Relaxed structures from a DFT study of AlMe2Cl adsorbed on bare bixbyite Y2O3(111)

They can include metastable forms and reference structures, such as a clean host or a free molecule. Learned potentials proposed many of the starting structures, and made any amorphous part.

A slab (AlC2ClH6O72Y48), relaxed in r2SCAN+rVV10 with the first 40 atoms held:
130
Lattice="14.9658 0 0 -7.4829 12.9608 0 0 0 29" pbc="T T F"
O -0.028 6.558 5
O -1.793 9.699 5
O 1.81 9.658 5.001
O 3.585 6.307 5.317
O -3.818 6.697 5.316
O 0.222 12.912 5.317
O 9.199 3.11 5.449
O 7.665 6.412 5.45
O 10.955 0.029 5.457
O 5.573 3.434 5.451
O 2.027 3.454 5.459
O 9.457 9.473 5.458
Y 7.277 2.026 5.811
Y 9.565 5.29 5.811
Y 5.596 5.64 5.811
Y -0.003 8.639 5.75
Y -1.866 5.791 5.893
Y 3.393 8.45 5.894
Y -1.538 11.675 5.894
Y 11.103 2.109 6.04
Y 3.754 2.286 6.041
Y 1.62 5.535 6.039
Y 7.582 8.562 6.041
Y -3.504 8.785 6.039
Y 1.873 11.597 6.039
Y 0.318 2.337 6.259
Y -5.621 11.512 6.259
Y 5.294 12.068 6.259
O 1.976 0.774 6.368
O 13.301 1.325 6.368
O 7.161 10.857 6.368
O 5.379 0.816 6.641
O 11.563 4.25 6.64
O 5.496 7.889 6.642
O -0.355 4.382 6.806
O 3.86 10.463 6.805
O -3.515 11.072 6.805
O -1.696 7.598 7.076
O 1.743 7.694 7.076
O -0.058 10.624 7.076
O 7.556 2.285 7.975
O 5.682 5.274 7.978
O 9.211 5.4 7.978
O 11 1.9 8.213
O 3.625 2.484 8.212
O 7.816 8.575 8.215
O 0.29 2.112 8.44
O 2.011 5.133 8.36
O -4.05 8.653 8.356
O -5.809 11.65 8.44
O 2.037 12.139 8.359
O 5.501 12.152 8.442
Y 2.135 0.877 8.836
Y 5.579 1.337 8.808
Y 13.134 1.411 8.837
Y 11.017 4.162 8.809
Y 5.852 7.45 8.813
Y 7.168 10.667 8.825
Y 0.004 4.325 9.024
Y 7.486 4.316 9.016
Y -3.746 10.795 9.018
Y 3.723 10.793 9.022
Y 9.112 1.183 9.224
Y 3.953 4.474 9.21
Y 1.834 7.241 9.21
Y 9.388 7.298 9.224
Y -2.135 7.761 9.202
Y 0.296 10.937 9.198
O -0.289 6.529 9.609
O 1.962 9.456 9.589
O -1.699 9.947 9.59
O -2.006 3.509 9.681
O 5.44 9.459 9.691
O -3.443 12.943 9.675
O 7.145 0.082 9.82
O 11.335 6.154 9.821
O 3.976 6.736 9.842
O 7.415 6.355 10.049
O 5.755 3.235 10.05
O 9.286 3.363 10.056
O 13.208 0.935 10.963
O 1.69 1.046 10.964
O 7.531 10.967 10.96
O 0.365 4.266 11.242
O -3.978 10.522 11.232
O 3.625 11.086 11.264
O 9.479 0.735 11.389
O 3.398 4.37 11.383
O 9.581 7.822 11.398
O 1.692 7.34 11.619
O 0.292 10.758 11.579
O -1.973 7.862 11.661
Y -0.304 6.316 11.794
Y 2.11 9.566 11.811
Y -1.867 10.085 11.777
Y 7.388 0.068 11.995
Y -1.624 3.106 11.995
Y 3.817 6.43 12.008
Y 11.217 6.355 11.994
Y 5.638 10.031 11.967
Y -3.98 12.812 11.991
Y 9.02 9.919 12.148
Y 11.563 0.18 12.159
Y 1.861 2.846 12.163
Y 9.375 2.996 12.224
Y 5.412 3.328 12.218
Y 7.69 6.604 12.213
Y 0.006 0.006 12.283
O 5.768 5.517 12.549
O 7.308 2.223 12.575
O -2.022 5.188 12.563
O 9.394 5.201 12.577
O -1.975 12.127 12.563
O 3.82 1.937 12.71
O 11.383 2.323 12.721
O 7.236 8.68 12.705
O 4.025 8.605 12.783
O 0.019 2.076 13.035
O -5.695 11.897 13.027
O 5.685 11.929 13.026
H 2.287 6.099 14.133
Al 3.677 8.378 14.508
H 3.968 5.714 14.617
Cl 1.672 9.513 14.583
C 3.152 6.443 14.726
H 5.165 10.207 15.486
H 2.819 6.333 15.763
H 5.875 8.627 15.773
C 4.927 9.175 15.764
H 4.551 9.194 16.791

The free adsorbate (AlC2ClH6), relaxed in r2SCAN+rVV10:
10
AlC2ClH6
Al 0.226 0.434 -0.317
C 1.452 -0.945 0.272
H 2.194 -0.533 0.962
H 2.016 -1.354 -0.57
H 0.953 -1.774 0.777
C -1.682 0.507 0.011
H -2.096 -0.455 0.317
H -2.229 0.854 -0.868
H -1.9 1.223 0.81
Cl 1.067 2.043 -1.395
